Relaxed structures from a DFT study of NiI2 adsorbed on Ni/Si-terminated NiSi(111)

They can include metastable forms and reference structures, such as a clean host or a free molecule. Learned potentials proposed many of the starting structures, and made any amorphous part.

A slab (I2Ni43Si48), relaxed in rev-vdW-DF2 with the first 51 atoms held:
93
Lattice="12.2077 0 0 -3.6401 9.4845 0 0 0 25" pbc="T T F"
Si 10.925 0.632 6
Si 5.643 3.794 6
Si 0.36 6.955 6
Ni 10.224 2.833 6.214
Ni 4.942 5.995 6.214
Ni -0.341 9.156 6.214
Si 5.426 0.475 6.349
Si 0.144 3.637 6.349
Si 7.069 6.798 6.349
Si 1.746 1.488 6.425
Si 8.671 4.65 6.425
Si 3.389 7.811 6.425
Ni 3.874 2.291 6.56
Ni -1.409 5.453 6.56
Ni 5.516 8.614 6.56
Si 8.455 1.331 6.774
Si 3.172 4.492 6.774
Si -2.11 7.654 6.774
Ni 6.365 2.25 7.511
Ni 1.083 5.412 7.511
Ni 8.008 8.573 7.511
Ni -0.119 1.743 7.78
Ni 6.806 4.905 7.78
Ni 1.523 8.066 7.78
Si 9.998 2.662 8.517
Si 4.716 5.824 8.517
Si -0.567 8.985 8.517
Ni 2.372 1.702 8.731
Ni 9.297 4.863 8.731
Ni 4.015 8.025 8.731
Si 6.102 0.357 8.942
Si 4.499 2.505 8.866
Si 0.82 3.518 8.942
Si -0.783 5.667 8.866
Si 7.745 6.68 8.942
Si 6.142 8.828 8.866
Ni 8.229 1.16 9.077
Ni 2.947 4.321 9.077
Ni -2.336 7.483 9.077
Si 0.603 0.2 9.291
Si 7.528 3.361 9.291
Si 2.246 6.522 9.291
Ni 10.721 1.119 10.028
Ni 5.438 4.28 10.028
Ni 0.156 7.441 10.028
Ni 4.236 0.612 10.296
Ni -1.046 3.773 10.296
Ni 5.879 6.934 10.296
Si 2.147 1.531 11.033
Si 9.072 4.692 11.033
Si 3.789 7.854 11.033
Ni 6.74 0.567 11.217
Ni 1.421 3.725 11.285
Ni 8.36 6.884 11.254
Si 8.88 1.345 11.442
Si 3.576 4.487 11.422
Si -0.089 5.552 11.403
Si -1.72 7.706 11.384
Si 5.177 2.36 11.506
Si 6.82 8.681 11.522
Ni 0.376 0.011 11.579
Ni 7.311 3.16 11.574
Ni 2.044 6.335 11.576
Si -0.338 2.221 11.792
Si 6.596 5.368 11.775
Si 1.353 8.565 11.771
Ni 4.495 6.292 12.529
Ni 9.749 3.148 12.598
Ni -0.819 9.467 12.602
Ni -1.96 5.759 12.739
Ni 3.283 2.6 12.865
Ni 4.938 8.934 12.875
Si 6.564 0.311 13.622
Ni 0.495 5.623 13.606
Si 8.153 6.546 13.616
Ni 5.713 2.521 13.746
Si 1.245 3.383 13.685
Ni 7.384 8.836 13.778
Si 2.602 6.328 13.947
Si -0.925 7.46 13.899
Ni 1.211 8.169 13.947
Si 0.946 0.154 14.012
Ni -0.558 1.904 13.989
Si 7.842 3.256 13.956
Si 4.202 4.393 14.034
Ni 6.39 5.034 13.966
Si 9.474 1.236 14.062
Si 4.186 0.892 14.275
Si -1.135 4.159 14.262
Si 5.805 7.233 14.255
Ni -2.757 7.563 15.15
I 9.983 5.178 16.489
I -1.893 9.45 16.69

A slab (I2Ni43Si48), relaxed in rev-vdW-DF2 with the first 51 atoms held:
93
Lattice="12.2077 0 0 -3.6401 9.4845 0 0 0 25" pbc="T T F"
Si 10.925 0.632 6
Si 5.643 3.794 6
Si 0.36 6.955 6
Ni 10.224 2.833 6.214
Ni 4.942 5.995 6.214
Ni -0.341 9.156 6.214
Si 5.426 0.475 6.349
Si 0.144 3.637 6.349
Si 7.069 6.798 6.349
Si 1.746 1.488 6.425
Si 8.671 4.65 6.425
Si 3.389 7.811 6.425
Ni 3.874 2.291 6.56
Ni -1.409 5.453 6.56
Ni 5.516 8.614 6.56
Si 8.455 1.331 6.774
Si 3.172 4.492 6.774
Si -2.11 7.654 6.774
Ni 6.365 2.25 7.511
Ni 1.083 5.412 7.511
Ni 8.008 8.573 7.511
Ni -0.119 1.743 7.78
Ni 6.806 4.905 7.78
Ni 1.523 8.066 7.78
Si 9.998 2.662 8.517
Si 4.716 5.824 8.517
Si -0.567 8.985 8.517
Ni 2.372 1.702 8.731
Ni 9.297 4.863 8.731
Ni 4.015 8.025 8.731
Si 6.102 0.357 8.942
Si 4.499 2.505 8.866
Si 0.82 3.518 8.942
Si -0.783 5.667 8.866
Si 7.745 6.68 8.942
Si 6.142 8.828 8.866
Ni 8.229 1.16 9.077
Ni 2.947 4.321 9.077
Ni -2.336 7.483 9.077
Si 0.603 0.2 9.291
Si 7.528 3.361 9.291
Si 2.246 6.522 9.291
Ni 10.721 1.119 10.028
Ni 5.438 4.28 10.028
Ni 0.156 7.441 10.028
Ni 4.236 0.612 10.296
Ni -1.046 3.773 10.296
Ni 5.879 6.934 10.296
Si 2.147 1.531 11.033
Si 9.072 4.692 11.033
Si 3.789 7.854 11.033
Ni 1.443 3.718 11.234
Ni 6.7 0.568 11.272
Ni 8.353 6.891 11.274
Si 8.854 1.351 11.408
Si 5.169 2.392 11.444
Si 3.58 4.523 11.422
Si -1.705 7.663 11.42
Si -0.103 5.525 11.482
Si 6.825 8.708 11.454
Ni 0.396 0.006 11.584
Ni 7.306 3.174 11.575
Ni 2.033 6.328 11.592
Si -0.317 2.222 11.791
Si 6.602 5.385 11.778
Si 1.327 8.534 11.768
Ni 9.777 3.133 12.537
Ni 4.48 6.297 12.598
Ni -0.783 9.445 12.578
Ni 3.293 2.602 12.81
Ni -1.985 5.75 12.848
Ni 4.962 8.954 12.787
Si 1.284 3.41 13.634
Si 6.553 0.326 13.669
Ni 5.741 2.514 13.673
Ni 0.433 5.647 13.72
Si 8.199 6.559 13.672
Ni 7.406 8.811 13.677
Si 7.879 3.187 13.929
Ni 1.163 8.16 13.95
Si 0.963 0.034 13.956
Si 9.527 1.212 14.029
Ni -0.484 1.834 13.98
Si 4.224 4.343 14.014
Ni 6.43 5.003 13.953
Si 2.557 6.224 14.035
Si -1.046 7.524 14.006
Si 4.167 0.95 14.222
Si -1.084 4.035 14.245
Si 5.848 7.265 14.248
Ni 3.704 7.985 14.736
I 3.572 0.889 16.65
I 5.063 7.336 16.797

A slab (I2Ni43Si48), relaxed in rev-vdW-DF2 with the first 51 atoms held:
93
Lattice="12.2077 0 0 -3.6401 9.4845 0 0 0 25" pbc="T T F"
Si 10.925 0.632 6
Si 5.643 3.794 6
Si 0.36 6.955 6
Ni 10.224 2.833 6.214
Ni 4.942 5.995 6.214
Ni -0.341 9.156 6.214
Si 5.426 0.475 6.349
Si 0.144 3.637 6.349
Si 7.069 6.798 6.349
Si 1.746 1.488 6.425
Si 8.671 4.65 6.425
Si 3.389 7.811 6.425
Ni 3.874 2.291 6.56
Ni -1.409 5.453 6.56
Ni 5.516 8.614 6.56
Si 8.455 1.331 6.774
Si 3.172 4.492 6.774
Si -2.11 7.654 6.774
Ni 6.365 2.25 7.511
Ni 1.083 5.412 7.511
Ni 8.008 8.573 7.511
Ni -0.119 1.743 7.78
Ni 6.806 4.905 7.78
Ni 1.523 8.066 7.78
Si 9.998 2.662 8.517
Si 4.716 5.824 8.517
Si -0.567 8.985 8.517
Ni 2.372 1.702 8.731
Ni 9.297 4.863 8.731
Ni 4.015 8.025 8.731
Si 6.102 0.357 8.942
Si 4.499 2.505 8.866
Si 0.82 3.518 8.942
Si -0.783 5.667 8.866
Si 7.745 6.68 8.942
Si 6.142 8.828 8.866
Ni 8.229 1.16 9.077
Ni 2.947 4.321 9.077
Ni -2.336 7.483 9.077
Si 0.603 0.2 9.291
Si 7.528 3.361 9.291
Si 2.246 6.522 9.291
Ni 10.721 1.119 10.028
Ni 5.438 4.28 10.028
Ni 0.156 7.441 10.028
Ni 4.236 0.612 10.296
Ni -1.046 3.773 10.296
Ni 5.879 6.934 10.296
Si 2.147 1.531 11.033
Si 9.072 4.692 11.033
Si 3.789 7.854 11.033
Ni 1.445 3.723 11.215
Ni 6.712 0.567 11.258
Ni 8.354 6.891 11.25
Si 8.862 1.359 11.405
Si 5.167 2.38 11.424
Si 3.576 4.524 11.429
Si -1.704 7.663 11.418
Si 6.824 8.712 11.447
Si -0.103 5.525 11.498
Ni 0.39 0.01 11.578
Ni 7.319 3.169 11.56
Ni 2.034 6.327 11.588
Si -0.302 2.233 11.794
Si 6.611 5.386 11.788
Si 1.304 8.542 11.797
Ni 9.796 3.149 12.529
Ni 4.45 6.287 12.644
Ni -0.815 9.466 12.556
Ni 3.295 2.597 12.827
Ni 4.947 8.953 12.799
Ni -1.993 5.764 12.859
Ni 5.827 2.425 13.604
Si 1.302 3.466 13.637
Si 8.18 6.594 13.646
Si 6.563 0.173 13.651
Ni 0.449 5.698 13.729
Ni 7.381 8.849 13.671
Si 7.915 3.209 13.922
Si 0.933 0.063 13.954
Si 9.518 1.235 14.004
Ni -0.488 1.87 13.981
Ni 6.462 4.989 13.973
Si 2.52 6.57 13.969
Si -1.119 7.551 14.036
Ni 1.04 8.241 13.997
Si 4.328 4.099 14.103
Si 4.212 0.949 14.223
Si 5.832 7.319 14.242
Si -1.064 4.066 14.25
Ni 4.286 5.968 15.232
I 3.503 4.055 16.771
I 5.261 7.783 16.802

A slab (I2Ni43Si48), relaxed in rev-vdW-DF2 with the first 51 atoms held:
93
Lattice="12.2077 0 0 -3.6401 9.4845 0 0 0 25" pbc="T T F"
Si 10.925 0.632 6
Si 5.643 3.794 6
Si 0.36 6.955 6
Ni 10.224 2.833 6.214
Ni 4.942 5.995 6.214
Ni -0.341 9.156 6.214
Si 5.426 0.475 6.349
Si 0.144 3.637 6.349
Si 7.069 6.798 6.349
Si 1.746 1.488 6.425
Si 8.671 4.65 6.425
Si 3.389 7.811 6.425
Ni 3.874 2.291 6.56
Ni -1.409 5.453 6.56
Ni 5.516 8.614 6.56
Si 8.455 1.331 6.774
Si 3.172 4.492 6.774
Si -2.11 7.654 6.774
Ni 6.365 2.25 7.511
Ni 1.083 5.412 7.511
Ni 8.008 8.573 7.511
Ni -0.119 1.743 7.78
Ni 6.806 4.905 7.78
Ni 1.523 8.066 7.78
Si 9.998 2.662 8.517
Si 4.716 5.824 8.517
Si -0.567 8.985 8.517
Ni 2.372 1.702 8.731
Ni 9.297 4.863 8.731
Ni 4.015 8.025 8.731
Si 6.102 0.357 8.942
Si 4.499 2.505 8.866
Si 0.82 3.518 8.942
Si -0.783 5.667 8.866
Si 7.745 6.68 8.942
Si 6.142 8.828 8.866
Ni 8.229 1.16 9.077
Ni 2.947 4.321 9.077
Ni -2.336 7.483 9.077
Si 0.603 0.2 9.291
Si 7.528 3.361 9.291
Si 2.246 6.522 9.291
Ni 10.721 1.119 10.028
Ni 5.438 4.28 10.028
Ni 0.156 7.441 10.028
Ni 4.236 0.612 10.296
Ni -1.046 3.773 10.296
Ni 5.879 6.934 10.296
Si 2.147 1.531 11.033
Si 9.072 4.692 11.033
Si 3.789 7.854 11.033
Ni 6.722 0.561 11.223
Ni 1.453 3.73 11.213
Ni 8.347 6.886 11.28
Si 8.853 1.363 11.395
Si 3.587 4.526 11.419
Si -1.709 7.653 11.415
Si 6.814 8.707 11.444
Si 5.174 2.374 11.469
Ni 7.306 3.16 11.54
Si -0.103 5.531 11.489
Ni 0.395 0.007 11.582
Ni 2.034 6.337 11.594
Si -0.294 2.234 11.769
Si 6.586 5.375 11.782
Si 1.338 8.551 11.791
Ni -0.77 9.444 12.525
Ni 9.738 3.11 12.635
Ni 4.46 6.311 12.609
Ni 3.304 2.591 12.831
Ni 4.968 8.998 12.821
Ni -1.993 5.756 12.861
Si 6.568 0.346 13.628
Si 1.301 3.456 13.607
Ni 5.756 2.554 13.7
Ni 0.42 5.673 13.726
Si 8.177 6.546 13.67
Ni 7.435 8.8 13.657
Ni -0.396 1.83 13.945
Si 7.841 3.44 13.871
Si -2.649 9.477 13.948
Si 9.648 1.154 14.044
Si 4.176 4.361 14.02
Ni 6.339 5.091 13.971
Si 2.537 6.269 14.041
Si -1.038 7.55 14.027
Ni 1.146 8.191 13.983
Si 4.218 0.919 14.229
Si -1.053 4.036 14.257
Si 5.826 7.33 14.26
Ni 3.688 8.014 14.755
I 8.808 1.916 16.415
I 5.041 7.252 16.803

A slab (I2Ni43Si48), relaxed in rev-vdW-DF2 with the first 51 atoms held:
93
Lattice="12.2077 0 0 -3.6401 9.4845 0 0 0 25" pbc="T T F"
Si 10.925 0.632 6
Si 5.643 3.794 6
Si 0.36 6.955 6
Ni 10.224 2.833 6.214
Ni 4.942 5.995 6.214
Ni -0.341 9.156 6.214
Si 5.426 0.475 6.349
Si 0.144 3.637 6.349
Si 7.069 6.798 6.349
Si 1.746 1.488 6.425
Si 8.671 4.65 6.425
Si 3.389 7.811 6.425
Ni 3.874 2.291 6.56
Ni -1.409 5.453 6.56
Ni 5.516 8.614 6.56
Si 8.455 1.331 6.774
Si 3.172 4.492 6.774
Si -2.11 7.654 6.774
Ni 6.365 2.25 7.511
Ni 1.083 5.412 7.511
Ni 8.008 8.573 7.511
Ni -0.119 1.743 7.78
Ni 6.806 4.905 7.78
Ni 1.523 8.066 7.78
Si 9.998 2.662 8.517
Si 4.716 5.824 8.517
Si -0.567 8.985 8.517
Ni 2.372 1.702 8.731
Ni 9.297 4.863 8.731
Ni 4.015 8.025 8.731
Si 6.102 0.357 8.942
Si 4.499 2.505 8.866
Si 0.82 3.518 8.942
Si -0.783 5.667 8.866
Si 7.745 6.68 8.942
Si 6.142 8.828 8.866
Ni 8.229 1.16 9.077
Ni 2.947 4.321 9.077
Ni -2.336 7.483 9.077
Si 0.603 0.2 9.291
Si 7.528 3.361 9.291
Si 2.246 6.522 9.291
Ni 10.721 1.119 10.028
Ni 5.438 4.28 10.028
Ni 0.156 7.441 10.028
Ni 4.236 0.612 10.296
Ni -1.046 3.773 10.296
Ni 5.879 6.934 10.296
Si 2.147 1.531 11.033
Si 9.072 4.692 11.033
Si 3.789 7.854 11.033
Ni 1.431 3.728 11.242
Ni 8.371 6.885 11.227
Ni 6.701 0.561 11.278
Si 8.856 1.333 11.415
Si 5.177 2.389 11.438
Si 3.577 4.516 11.398
Si -0.118 5.532 11.433
Si -1.718 7.708 11.388
Ni 2.028 6.319 11.547
Si 6.821 8.69 11.498
Ni 0.385 0.02 11.611
Ni 7.312 3.169 11.577
Si -0.331 2.23 11.792
Si 6.626 5.391 11.792
Si 1.315 8.539 11.851
Ni 9.754 3.131 12.541
Ni 4.519 6.3 12.503
Ni -0.83 9.467 12.614
Ni 3.295 2.633 12.777
Ni -1.994 5.737 12.848
Ni 4.927 8.925 12.858
Si 1.277 3.342 13.646
Ni 0.508 5.611 13.622
Si 8.213 6.618 13.643
Si 6.553 0.312 13.678
Ni 5.737 2.53 13.667
Ni 7.372 8.848 13.734
Si -0.977 7.43 13.843
Si 7.864 3.214 13.945
Si 2.648 6.325 13.871
Si 0.887 0.197 14.047
Si 9.455 1.228 14.034
Ni -0.585 1.893 13.979
Si 4.239 4.39 14.012
Ni 6.438 5.023 13.981
Ni 1.239 8.166 14.105
Si 4.145 1.046 14.246
Si -1.075 4.08 14.224
Si 5.851 7.219 14.24
Ni -0.947 9.1 15.273
I 0.469 7.405 16.612
I 3.219 1.726 16.696
